Relaxed point defects in Ta4GaC3 (P63/mmc)

Each is one defect in a periodic cell, named by the atoms that it adds and removes. Nearby atoms may have rearranged, and its site needn't be the most stable one. Unless it was free, the lattice is the bulk crystal's, which may come from another functional.

One interstitial H atom (C24Ga8HTa32), relaxed in r2SCAN with the lattice free:
65
Lattice="3.1421 5.4422 0 3.1421 -5.4422 0 0 0 -23.7765" pbc="T T T"
Ta 3.144 1.814 -22.45
Ta 3.144 -3.633 -22.449
Ta 1.569 -0.905 -22.449
Ta 4.719 -0.905 -22.449
C 3.144 -1.814 -21.189
C 1.563 0.901 -21.186
C 4.725 0.901 -21.186
C 3.144 3.639 -21.186
Ta 0.002 0 -19.974
Ta 3.144 0.004 -20.014
Ta 1.576 2.719 -20.014
Ta 4.711 2.719 -20.014
Ga 3.144 -3.453 -17.84
Ga 1.724 -0.995 -17.84
Ga 4.563 -0.995 -17.84
H 0.002 0 -17.84
Ga 3.144 1.814 -17.84
Ta 0.002 0 -15.706
Ta 3.144 0.004 -15.665
Ta 1.576 2.719 -15.665
Ta 4.711 2.719 -15.665
C 3.144 -1.814 -14.491
C 1.563 0.901 -14.493
C 4.725 0.901 -14.493
C 3.144 3.639 -14.493
Ta 3.144 -3.633 -13.23
Ta 1.569 -0.905 -13.23
Ta 4.719 -0.905 -13.23
Ta 3.144 1.814 -13.23
C 1.573 -2.721 -11.895
C 0.002 0 -11.892
C 3.144 0 -11.895
C 1.573 2.721 -11.895
Ta 3.144 -1.814 -10.568
Ta 1.573 0.907 -10.567
Ta 4.715 0.907 -10.567
Ta 3.144 3.628 -10.567
C 3.144 -3.627 -9.299
C 1.574 -0.908 -9.299
C 4.714 -0.908 -9.299
C 3.144 1.814 -9.299
Ta 1.573 -2.721 -8.113
Ta 0.002 0 -8.115
Ta 3.144 0 -8.113
Ta 1.573 2.721 -8.113
Ga 3.144 -1.814 -5.952
Ga 1.572 0.907 -5.952
Ga 4.715 0.907 -5.952
Ga 3.144 3.628 -5.952
Ta 1.573 -2.721 -3.79
Ta 0.002 0 -3.788
Ta 3.144 0 -3.79
Ta 1.573 2.721 -3.79
C 3.144 -3.627 -2.604
C 1.574 -0.908 -2.604
C 4.714 -0.908 -2.604
C 3.144 1.814 -2.604
Ta 3.144 -1.814 -1.335
Ta 1.573 0.907 -1.336
Ta 4.715 0.907 -1.336
Ta 3.144 3.628 -1.336
C 1.573 -2.721 -0.008
C 0.002 0 -0.011
C 3.144 0 -0.008
C 1.573 2.721 -0.008

One interstitial Li atom (C42Ga14LiTa56), relaxed in r2SCAN with the lattice free:
113
Lattice="6.2812 5.4397 0 1.5703 -8.1595 0 0 0 -23.8695" pbc="T T T"
Ta 1.556 -6.356 -22.55
Ta 3.131 -3.643 -22.561
Ta 6.273 -3.629 -22.561
Ta 1.559 -0.917 -22.55
Ta 4.69 -0.915 -22.561
Ta 3.128 1.805 -22.55
Ta 6.268 1.804 -22.571
C 1.564 -4.565 -21.302
C 4.695 -4.544 -21.289
C 3.128 -1.819 -21.289
C 6.272 -1.825 -21.289
C 1.558 0.897 -21.279
C 4.675 0.903 -21.302
C 6.285 3.634 -21.302
Ta 3.129 -5.445 -20.077
Ta 1.559 -2.764 -20.143
Ta 4.698 -2.729 -20.105
Ta 7.835 -2.73 -20.077
Ta 3.13 -0.012 -20.077
Ta 6.238 0.007 -20.143
Ta 4.728 2.729 -20.143
Ga 1.226 -6.147 -17.907
Ga 3.166 -3.652 -17.907
Ga 6.264 -3.595 -17.907
Ga 1.543 -1.307 -17.907
Ga 4.665 -0.941 -17.907
Li 1.558 0.897 -17.907
Ga 6.268 1.804 -17.907
Ga 3.474 1.987 -17.907
Ta 3.129 -5.445 -15.738
Ta 1.559 -2.764 -15.672
Ta 4.698 -2.729 -15.709
Ta 7.835 -2.73 -15.738
Ta 3.13 -0.012 -15.738
Ta 6.238 0.007 -15.672
Ta 4.728 2.729 -15.672
C 1.564 -4.565 -14.512
C 4.695 -4.544 -14.526
C 3.128 -1.819 -14.526
C 6.272 -1.825 -14.526
C 1.558 0.897 -14.535
C 4.675 0.903 -14.512
C 6.285 3.634 -14.512
Ta 1.556 -6.356 -13.264
Ta 3.131 -3.643 -13.254
Ta 6.273 -3.629 -13.254
Ta 1.559 -0.917 -13.264
Ta 4.69 -0.915 -13.254
Ta 3.128 1.805 -13.264
Ta 6.268 1.804 -13.243
C 3.126 -5.45 -11.924
C 1.56 -2.728 -11.92
C 4.698 -2.729 -11.922
C 3.128 -0.008 -11.924
C 6.269 -0.012 -11.92
C 4.696 2.712 -11.92
C 6.27 5.429 -11.924
Ta 1.557 -4.542 -10.589
Ta 4.698 -4.542 -10.59
Ta 3.128 -1.822 -10.59
Ta 6.269 -1.823 -10.59
Ta 1.558 0.897 -10.595
Ta 4.699 0.897 -10.589
Ta 6.268 3.617 -10.589
C 1.558 -6.356 -9.324
C 3.128 -3.636 -9.323
C 6.269 -3.636 -9.323
C 1.557 -0.916 -9.324
C 4.698 -0.916 -9.323
C 3.128 1.804 -9.324
C 6.268 1.804 -9.321
Ta 3.128 -5.45 -8.139
Ta 1.558 -2.73 -8.139
Ta 4.698 -2.729 -8.141
Ta 7.84 -2.728 -8.139
Ta 3.127 -0.009 -8.139
Ta 6.268 -0.009 -8.139
Ta 4.698 2.711 -8.139
Ga 1.559 -4.543 -5.972
Ga 4.695 -4.541 -5.972
Ga 3.13 -1.82 -5.972
Ga 6.269 -1.826 -5.972
Ga 1.558 0.897 -5.972
Ga 4.697 0.896 -5.972
Ga 6.268 3.618 -5.972
Ta 3.128 -5.45 -3.806
Ta 1.558 -2.73 -3.806
Ta 4.698 -2.729 -3.804
Ta 7.84 -2.728 -3.806
Ta 3.127 -0.009 -3.806
Ta 6.268 -0.009 -3.806
Ta 4.698 2.711 -3.806
C 1.558 -6.356 -2.621
C 3.128 -3.636 -2.622
C 6.269 -3.636 -2.622
C 1.557 -0.916 -2.621
C 4.698 -0.916 -2.622
C 3.128 1.804 -2.621
C 6.268 1.804 -2.624
Ta 1.557 -4.542 -1.356
Ta 4.698 -4.542 -1.355
Ta 3.128 -1.822 -1.355
Ta 6.269 -1.823 -1.355
Ta 1.558 0.897 -1.35
Ta 4.699 0.897 -1.356
Ta 6.268 3.617 -1.356
C 3.126 -5.45 -0.021
C 1.56 -2.728 -0.025
C 4.698 -2.729 -0.023
C 3.128 -0.008 -0.021
C 6.269 -0.012 -0.025
C 4.696 2.712 -0.025
C 6.27 5.429 -0.021

One interstitial Cu atom (C42CuGa14Ta56), relaxed in r2SCAN with the lattice free:
113
Lattice="6.2815 5.4399 0 1.5704 -8.1598 0 0 0 -23.8865" pbc="T T T"
Ta 1.567 -6.349 -22.562
Ta 3.144 -3.635 -22.574
Ta 6.286 -3.624 -22.574
Ta 1.574 -0.913 -22.562
Ta 4.706 -0.909 -22.574
Ta 3.144 1.814 -22.562
Ta 6.283 1.81 -22.581
C 1.581 -4.564 -21.312
C 4.705 -4.54 -21.299
C 3.142 -1.808 -21.299
C 6.289 -1.82 -21.299
C 1.571 0.904 -21.296
C 4.684 0.91 -21.312
C 6.302 3.646 -21.312
Ta 1.574 -2.761 -20.156
Ta 6.248 0.014 -20.156
Ta 4.744 2.738 -20.156
Ta 3.144 -5.448 -20.08
Ta 4.712 -2.723 -20.122
Ta 0.005 0.001 -20.08
Ta 3.136 -0.002 -20.08
Ga 1.202 -6.116 -17.909
Ga 3.193 -3.631 -17.909
Ga 6.258 -3.585 -17.909
Ga 1.554 -1.347 -17.909
Ga 4.685 -0.953 -17.909
Cu 1.571 0.904 -17.909
Ga 6.283 1.81 -17.909
Ga 3.529 2.014 -17.909
Ta 3.144 -5.448 -15.739
Ta 1.574 -2.761 -15.663
Ta 4.712 -2.723 -15.697
Ta 0.005 0.001 -15.739
Ta 3.136 -0.002 -15.739
Ta 6.248 0.014 -15.663
Ta 4.744 2.738 -15.663
C 1.581 -4.564 -14.507
C 4.705 -4.54 -14.52
C 3.142 -1.808 -14.52
C 6.289 -1.82 -14.52
C 1.571 0.904 -14.522
C 4.684 0.91 -14.507
C 6.302 3.646 -14.507
Ta 1.567 -6.349 -13.256
Ta 1.574 -0.913 -13.256
Ta 3.144 1.814 -13.256
Ta 3.145 -3.635 -13.245
Ta 6.286 -3.624 -13.245
Ta 4.706 -0.909 -13.245
Ta 6.283 1.81 -13.238
C 3.14 -5.444 -11.917
C 1.574 -2.721 -11.913
C 4.712 -2.723 -11.915
C 0.003 -0.004 -11.917
C 3.142 -0.001 -11.917
C 6.283 -0.005 -11.913
C 4.71 2.718 -11.913
Ta 1.571 -4.535 -10.582
Ta 4.712 -4.536 -10.582
Ta 3.142 -1.816 -10.582
Ta 6.282 -1.816 -10.582
Ta 1.571 0.904 -10.588
Ta 4.713 0.904 -10.582
Ta 6.282 3.623 -10.582
C 1.572 -6.349 -9.317
C 3.141 -3.63 -9.316
C 6.283 -3.63 -9.316
C 1.571 -0.91 -9.317
C 4.712 -0.909 -9.316
C 3.142 1.81 -9.317
C 6.283 1.81 -9.313
Ta 3.142 -5.444 -8.133
Ta 1.572 -2.723 -8.132
Ta 4.712 -2.723 -8.134
Ta 0.002 -0.002 -8.133
Ta 3.141 -0.002 -8.133
Ta 6.282 -0.003 -8.132
Ta 4.712 2.718 -8.132
Ga 1.574 -4.537 -5.966
Ga 4.708 -4.535 -5.966
Ga 3.145 -1.813 -5.966
Ga 6.283 -1.82 -5.966
Ga 1.571 0.904 -5.966
Ga 4.711 0.902 -5.966
Ga 6.282 3.626 -5.966
Ta 3.142 -5.444 -3.8
Ta 1.572 -2.723 -3.8
Ta 4.712 -2.723 -3.798
Ta 0.002 -0.002 -3.8
Ta 3.141 -0.002 -3.8
Ta 6.282 -0.003 -3.8
Ta 4.712 2.718 -3.8
C 1.572 -6.349 -2.615
C 3.141 -3.63 -2.616
C 6.283 -3.63 -2.616
C 1.571 -0.91 -2.615
C 4.712 -0.909 -2.616
C 3.142 1.81 -2.615
C 6.283 1.81 -2.619
Ta 1.571 -4.535 -1.35
Ta 4.712 -4.536 -1.35
Ta 3.142 -1.816 -1.35
Ta 6.282 -1.816 -1.35
Ta 4.713 0.904 -1.35
Ta 6.282 3.623 -1.35
Ta 1.571 0.904 -1.345
C 3.14 -5.444 -0.015
C 1.574 -2.721 -0.019
C 4.712 -2.723 -0.017
C 0.003 -0.004 -0.015
C 3.142 -0.001 -0.015
C 6.283 -0.005 -0.019
C 4.71 2.718 -0.019

One interstitial N atom (C42Ga14NTa56), relaxed in r2SCAN with the lattice free:
113
Lattice="6.2801 5.4387 0 1.57 -8.1581 0 0 0 -23.8235" pbc="T T T"
Ta 1.571 -6.348 -22.496
Ta 3.14 -3.631 -22.496
Ta 6.279 -3.628 -22.495
Ta 1.571 -0.91 -22.495
Ta 4.71 -0.91 -22.497
Ta 3.139 1.81 -22.496
Ta 6.279 1.808 -22.495
C 1.568 -4.537 -21.228
C 4.71 -4.534 -21.228
C 3.142 -1.817 -21.227
C 6.28 -1.815 -21.227
C 1.571 0.902 -21.228
C 4.709 0.902 -21.227
C 6.28 3.622 -21.228
Ta 3.14 -5.442 -20.044
Ta 1.57 -2.723 -20.043
Ta 4.709 -2.725 -20.041
Ta 3.138 -0.002 -20.041
Ta 6.282 -0.003 -20.041
Ta 4.71 2.716 -20.043
Ta 6.28 5.435 -20.043
Ga 1.572 -6.349 -17.873
Ga 3.139 -3.631 -17.873
Ga 6.282 -3.632 -17.873
Ga 1.567 -0.911 -17.873
Ga 4.71 -0.91 -17.873
Ga 3.139 1.811 -17.873
Ga 6.281 1.813 -17.873
Ta 3.14 -5.442 -15.701
Ta 1.57 -2.723 -15.703
Ta 4.709 -2.725 -15.704
Ta 3.138 -0.002 -15.704
Ta 6.282 -0.003 -15.704
Ta 4.71 2.716 -15.703
Ta 6.28 5.435 -15.703
C 1.568 -4.537 -14.517
C 4.71 -4.534 -14.517
C 3.142 -1.817 -14.518
C 6.28 -1.815 -14.518
C 1.571 0.902 -14.517
C 4.709 0.902 -14.518
C 6.28 3.622 -14.518
Ta 6.279 -3.628 -13.25
Ta 1.571 -0.91 -13.25
Ta 6.279 1.808 -13.25
Ta 1.571 -6.348 -13.249
Ta 3.14 -3.631 -13.249
Ta 4.71 -0.91 -13.249
Ta 3.139 1.81 -13.249
C 3.14 -5.442 -11.921
C 1.57 -2.724 -11.919
C 4.711 -2.724 -11.922
C 0.001 -0.003 -11.919
C 3.139 -0.004 -11.922
C 6.28 -0.002 -11.922
C 4.709 2.716 -11.919
Ta 1.571 -4.539 -10.58
Ta 4.707 -4.535 -10.58
Ta 3.141 -1.813 -10.583
Ta 6.276 -1.817 -10.583
Ta 1.572 0.905 -10.58
Ta 4.713 0.9 -10.583
Ta 6.28 3.622 -10.595
C 1.584 -6.339 -9.306
C 3.141 -3.647 -9.306
C 6.277 -3.633 -9.327
C 1.568 -0.906 -9.327
C 4.71 -0.91 -9.332
C 3.124 1.817 -9.306
C 6.284 1.808 -9.327
Ta 1.567 -2.714 -8.145
Ta 4.719 -2.713 -8.142
Ta 3.144 -0.017 -8.142
Ta 6.266 -0.001 -8.142
Ta 4.719 2.714 -8.145
Ta 6.273 5.428 -8.145
Ta 3.14 -5.442 -8.048
N 3.14 -5.442 -5.961
Ga 1.389 -4.437 -5.961
Ga 4.886 -4.429 -5.961
Ga 3.162 -1.892 -5.961
Ga 6.335 -1.76 -5.961
Ga 1.575 0.697 -5.961
Ga 4.633 0.922 -5.961
Ga 6.28 3.622 -5.961
Ta 3.14 -5.442 -3.874
Ta 1.567 -2.714 -3.777
Ta 4.719 -2.713 -3.78
Ta 3.144 -0.017 -3.78
Ta 6.266 -0.001 -3.78
Ta 4.719 2.714 -3.777
Ta 6.273 5.428 -3.777
C 1.584 -6.339 -2.616
C 3.141 -3.647 -2.616
C 6.277 -3.633 -2.595
C 1.568 -0.906 -2.595
C 4.71 -0.91 -2.59
C 3.124 1.817 -2.616
C 6.284 1.808 -2.595
Ta 1.571 -4.539 -1.342
Ta 4.707 -4.535 -1.342
Ta 3.141 -1.813 -1.339
Ta 6.276 -1.817 -1.339
Ta 1.572 0.905 -1.342
Ta 4.713 0.9 -1.339
Ta 6.28 3.622 -1.327
C 3.14 -5.442 -0.001
C 1.57 -2.724 -0.003
C 4.711 -2.724 0
C 0.001 -0.003 -0.003
C 3.139 -0.004 0
C 6.28 -0.002 0
C 4.709 2.716 -0.003

One interstitial F atom (C42FGa14Ta56), relaxed in r2SCAN with the lattice free:
113
Lattice="6.2794 5.4381 0 1.5699 -8.1572 0 0 0 -23.8863" pbc="T T T"
Ta 1.574 -6.347 -22.575
Ta 3.142 -3.636 -22.575
Ta 6.27 -3.637 -22.574
Ta 1.571 -0.9 -22.574
Ta 4.711 -0.912 -22.581
Ta 3.136 1.808 -22.575
Ta 6.291 1.801 -22.574
C 1.585 -4.545 -21.295
C 4.697 -4.546 -21.295
C 3.147 -1.82 -21.315
C 6.279 -1.812 -21.315
C 1.571 0.916 -21.295
C 4.706 0.896 -21.315
C 6.28 3.62 -21.33
Ta 3.141 -5.444 -20.13
Ta 1.567 -2.717 -20.135
Ta 4.72 -2.721 -20.117
Ta 3.139 -0.016 -20.117
Ta 6.273 0.001 -20.117
Ta 4.72 2.713 -20.135
Ta 6.276 5.425 -20.135
F 3.141 -5.444 -17.92
Ga 6.21 -3.762 -17.92
Ga 3.121 -3.123 -17.92
Ga 7.42 -1.183 -17.92
Ga 4.711 -0.912 -17.92
Ga 1.493 -0.785 -17.92
Ga 3.591 1.57 -17.92
Ga 6.43 1.811 -17.92
Ta 3.141 -5.444 -15.71
Ta 1.567 -2.717 -15.704
Ta 4.72 -2.721 -15.723
Ta 3.139 -0.016 -15.723
Ta 6.273 0.001 -15.723
Ta 4.72 2.713 -15.704
Ta 6.276 5.425 -15.704
C 1.585 -4.545 -14.545
C 4.697 -4.546 -14.545
C 3.147 -1.82 -14.525
C 6.279 -1.812 -14.525
C 1.571 0.916 -14.545
C 4.706 0.896 -14.525
C 6.28 3.62 -14.51
Ta 1.574 -6.347 -13.265
Ta 3.142 -3.636 -13.265
Ta 6.27 -3.637 -13.266
Ta 1.571 -0.9 -13.266
Ta 4.711 -0.912 -13.259
Ta 3.136 1.808 -13.265
Ta 6.291 1.801 -13.266
C 3.141 -5.444 -11.923
C 1.572 -2.723 -11.929
C 4.71 -2.726 -11.928
C 3.14 -0.005 -11.928
C 6.282 -0.006 -11.928
C 4.712 2.712 -11.929
C 6.279 5.432 -11.929
Ta 1.57 -4.539 -10.596
Ta 4.71 -4.536 -10.596
Ta 3.141 -1.821 -10.6
Ta 6.282 -1.817 -10.6
Ta 1.572 0.9 -10.596
Ta 4.709 0.901 -10.6
Ta 6.28 3.62 -10.599
C 1.57 -6.352 -9.33
C 3.14 -3.629 -9.33
C 6.282 -3.632 -9.33
C 1.57 -0.913 -9.33
C 4.711 -0.912 -9.331
C 3.143 1.807 -9.33
C 6.28 1.808 -9.33
Ta 3.141 -5.444 -8.146
Ta 1.573 -2.724 -8.144
Ta 4.711 -2.724 -8.144
Ta 3.141 -0.007 -8.144
Ta 6.28 -0.005 -8.144
Ta 4.71 2.711 -8.144
Ta 6.279 5.434 -8.144
Ga 1.571 -4.541 -5.977
Ga 4.708 -4.535 -5.977
Ga 3.142 -1.818 -5.977
Ga 6.279 -1.817 -5.977
Ga 1.574 0.902 -5.977
Ga 4.71 0.899 -5.977
Ga 6.28 3.62 -5.977
Ta 3.141 -5.444 -3.807
Ta 1.573 -2.724 -3.809
Ta 4.711 -2.724 -3.809
Ta 3.141 -0.007 -3.809
Ta 6.28 -0.005 -3.809
Ta 4.71 2.711 -3.809
Ta 6.279 5.434 -3.809
C 1.57 -6.352 -2.623
C 3.14 -3.629 -2.623
C 6.282 -3.632 -2.624
C 1.57 -0.913 -2.624
C 4.711 -0.912 -2.622
C 3.143 1.807 -2.623
C 6.28 1.808 -2.624
Ta 1.57 -4.539 -1.358
Ta 4.71 -4.536 -1.358
Ta 3.141 -1.821 -1.353
Ta 6.282 -1.817 -1.353
Ta 1.572 0.9 -1.358
Ta 4.709 0.901 -1.353
Ta 6.28 3.62 -1.355
C 3.141 -5.444 -0.03
C 1.572 -2.723 -0.024
C 4.71 -2.726 -0.025
C 3.14 -0.005 -0.025
C 6.282 -0.006 -0.025
C 4.712 2.712 -0.024
C 6.279 5.432 -0.024

One interstitial B atom (BC42Ga14Ta56), relaxed in r2SCAN with the lattice free:
113
Lattice="6.2802 5.4388 0 1.5701 -8.1582 0 0 0 -23.8963" pbc="T T T"
Ta 1.571 -6.343 -22.576
Ta 3.141 -3.627 -22.604
Ta 6.278 -3.629 -22.576
Ta 1.574 -0.91 -22.576
Ta 4.701 -0.898 -22.59
Ta 3.155 1.816 -22.59
Ta 6.278 1.798 -22.59
C 1.576 -4.537 -21.327
C 4.711 -4.528 -21.327
C 3.136 -1.817 -21.327
C 6.275 -1.812 -21.311
C 1.576 0.909 -21.311
C 4.711 0.905 -21.331
C 6.282 3.618 -21.311
Ta 3.155 -5.422 -20.145
Ta 1.58 -2.742 -20.145
Ta 4.688 -2.718 -20.145
Ta 0.001 -0.001 -20.083
Ta 3.159 0.003 -20.146
Ta 6.269 0.012 -20.146
Ta 4.706 2.701 -20.146
Ga 1.56 -6.081 -17.927
Ga 6.056 -3.77 -17.927
Ga 3.141 -3.627 -17.927
Ga 1.807 -1.031 -17.927
Ga 4.758 -0.902 -17.927
B 0.001 -0.001 -17.927
Ga 3.123 1.768 -17.927
Ga 6.253 1.849 -17.927
Ta 0.001 -0.001 -15.772
Ta 3.155 -5.422 -15.71
Ta 1.58 -2.742 -15.71
Ta 4.688 -2.718 -15.71
Ta 3.159 0.003 -15.709
Ta 6.269 0.012 -15.709
Ta 4.706 2.701 -15.709
C 1.576 -4.537 -14.527
C 4.711 -4.528 -14.527
C 3.136 -1.817 -14.527
C 6.275 -1.812 -14.544
C 1.576 0.909 -14.544
C 4.711 0.905 -14.524
C 6.282 3.618 -14.544
Ta 1.571 -6.343 -13.279
Ta 3.141 -3.627 -13.251
Ta 6.278 -3.629 -13.279
Ta 1.574 -0.91 -13.279
Ta 4.701 -0.898 -13.265
Ta 3.155 1.816 -13.265
Ta 6.278 1.798 -13.265
C 3.141 -5.44 -11.932
C 1.571 -2.72 -11.932
C 4.712 -2.721 -11.932
C 0.001 -0.001 -11.939
C 3.139 -0.002 -11.929
C 6.283 -0.003 -11.929
C 4.712 2.721 -11.929
Ta 1.568 -4.533 -10.6
Ta 4.712 -4.537 -10.6
Ta 3.143 -1.812 -10.6
Ta 6.282 -1.814 -10.608
Ta 1.571 0.904 -10.608
Ta 4.711 0.905 -10.601
Ta 6.281 3.625 -10.608
C 1.571 -6.347 -9.336
C 3.141 -3.627 -9.334
C 6.282 -3.627 -9.336
C 1.571 -0.907 -9.336
C 4.712 -0.907 -9.333
C 3.141 1.81 -9.333
C 6.28 1.812 -9.333
Ta 0.001 -0.001 -8.152
Ta 3.141 -5.441 -8.149
Ta 1.571 -2.72 -8.149
Ta 4.712 -2.721 -8.149
Ta 3.139 0 -8.146
Ta 6.281 -0.004 -8.146
Ta 4.714 2.72 -8.146
Ga 1.571 -4.531 -5.979
Ga 4.709 -4.535 -5.979
Ga 3.144 -1.816 -5.979
Ga 6.284 -1.817 -5.979
Ga 1.568 0.904 -5.979
Ga 4.711 0.905 -5.979
Ga 6.282 3.628 -5.979
Ta 3.141 -5.441 -3.81
Ta 1.571 -2.72 -3.81
Ta 4.712 -2.721 -3.81
Ta 0.001 -0.001 -3.806
Ta 3.139 0 -3.812
Ta 6.281 -0.004 -3.812
Ta 4.714 2.72 -3.812
C 1.571 -6.347 -2.622
C 3.141 -3.627 -2.624
C 6.282 -3.627 -2.622
C 1.571 -0.907 -2.622
C 4.712 -0.907 -2.625
C 3.141 1.81 -2.625
C 6.28 1.812 -2.625
Ta 1.568 -4.533 -1.358
Ta 4.712 -4.537 -1.358
Ta 3.143 -1.812 -1.358
Ta 6.282 -1.814 -1.35
Ta 1.571 0.904 -1.35
Ta 4.711 0.905 -1.357
Ta 6.281 3.625 -1.35
C 3.141 -5.44 -0.026
C 1.571 -2.72 -0.026
C 4.712 -2.721 -0.026
C 0.001 -0.001 -0.019
C 3.139 -0.002 -0.03
C 6.283 -0.003 -0.03
C 4.712 2.721 -0.03

One interstitial He atom (C42Ga14HeTa56), relaxed in r2SCAN with the lattice free:
113
Lattice="7.8465 -2.7181 0 1.5693 -8.1543 0 0 0 -23.8972" pbc="T T T"
C 1.57 -8.147 -23.872
C 4.709 -8.145 -23.872
C 7.848 -8.146 -23.87
C 3.138 -5.429 -23.87
C 6.281 -5.428 -23.87
C 1.572 -2.71 -23.872
C 4.708 -2.707 -23.87
Ta 6.278 -9.051 -22.539
Ta 1.57 -6.334 -22.539
Ta 4.709 -6.333 -22.538
Ta 7.848 -6.333 -22.539
Ta 3.14 -3.615 -22.538
Ta 6.278 -3.616 -22.538
Ta 1.57 -0.897 -22.541
C 7.847 -9.958 -21.272
C 3.14 -7.239 -21.272
C 6.279 -7.239 -21.272
C 1.571 -4.522 -21.272
C 4.709 -4.522 -21.27
C 7.847 -4.522 -21.272
C 3.14 -1.804 -21.272
Ta 1.571 -8.146 -20.087
Ta 4.709 -8.146 -20.087
Ta 7.848 -8.146 -20.086
Ta 3.14 -5.427 -20.086
Ta 6.278 -5.428 -20.086
Ta 1.57 -2.709 -20.087
Ta 4.709 -2.709 -20.086
Ga 6.278 -9.049 -17.917
Ga 1.569 -6.335 -17.917
Ga 4.709 -6.334 -17.917
Ga 7.85 -6.334 -17.917
Ga 3.14 -3.615 -17.917
Ga 6.279 -3.615 -17.917
Ga 1.57 -0.897 -17.917
Ta 1.571 -8.145 -15.748
Ta 4.709 -8.146 -15.748
Ta 7.848 -8.145 -15.749
Ta 3.139 -5.427 -15.749
Ta 6.278 -5.427 -15.749
Ta 1.57 -2.709 -15.748
Ta 4.709 -2.709 -15.749
C 7.847 -9.957 -14.563
C 3.14 -7.239 -14.563
C 6.278 -7.239 -14.563
C 1.571 -4.521 -14.563
C 4.709 -4.521 -14.565
C 7.847 -4.521 -14.563
C 3.14 -1.803 -14.563
Ta 6.278 -9.051 -13.296
Ta 1.57 -6.334 -13.296
Ta 4.709 -6.333 -13.297
Ta 7.848 -6.333 -13.296
Ta 3.14 -3.615 -13.297
Ta 6.278 -3.615 -13.297
Ta 1.57 -0.897 -13.294
C 1.57 -8.146 -11.963
C 4.708 -8.144 -11.963
C 7.848 -8.145 -11.964
C 3.138 -5.429 -11.965
C 6.28 -5.428 -11.965
C 1.572 -2.709 -11.963
C 4.708 -2.707 -11.965
Ta 7.852 -9.957 -10.63
Ta 3.139 -7.244 -10.623
Ta 6.277 -7.243 -10.63
Ta 1.568 -4.518 -10.63
Ta 4.709 -4.521 -10.64
Ta 7.852 -4.519 -10.623
Ta 3.136 -1.8 -10.623
C 6.28 -9.05 -9.359
C 1.568 -6.332 -9.359
C 4.698 -6.34 -9.373
C 7.848 -6.336 -9.359
C 3.139 -3.602 -9.373
C 6.29 -3.621 -9.373
C 1.57 -0.897 -9.328
Ta 9.4 -10.853 -8.169
Ta 4.727 -8.136 -8.169
Ta 7.848 -8.145 -8.16
Ta 3.141 -5.403 -8.197
Ta 6.256 -5.438 -8.197
Ta 1.569 -2.729 -8.169
Ta 4.729 -2.723 -8.197
Ga 7.91 -9.968 -5.969
Ga 6.238 -7.288 -5.969
Ga 3.138 -6.932 -5.969
Ga 7.582 -4.677 -5.969
Ga 1.548 -4.461 -5.969
Ga 4.709 -4.521 -5.969
Ga 3.407 -1.956 -5.969
He 1.57 -0.897 -5.966
Ta 9.4 -10.853 -3.769
Ta 4.727 -8.137 -3.769
Ta 7.848 -8.146 -3.778
Ta 1.569 -2.729 -3.769
Ta 3.141 -5.403 -3.741
Ta 6.256 -5.438 -3.741
Ta 4.729 -2.723 -3.741
C 6.28 -9.05 -2.579
C 1.568 -6.333 -2.579
C 4.698 -6.341 -2.564
C 7.848 -6.336 -2.579
C 3.139 -3.602 -2.564
C 6.29 -3.621 -2.564
C 1.57 -0.897 -2.61
Ta 7.852 -9.957 -1.307
Ta 3.139 -7.245 -1.314
Ta 6.277 -7.244 -1.307
Ta 1.568 -4.518 -1.307
Ta 4.709 -4.522 -1.298
Ta 7.852 -4.52 -1.314
Ta 3.136 -1.8 -1.314
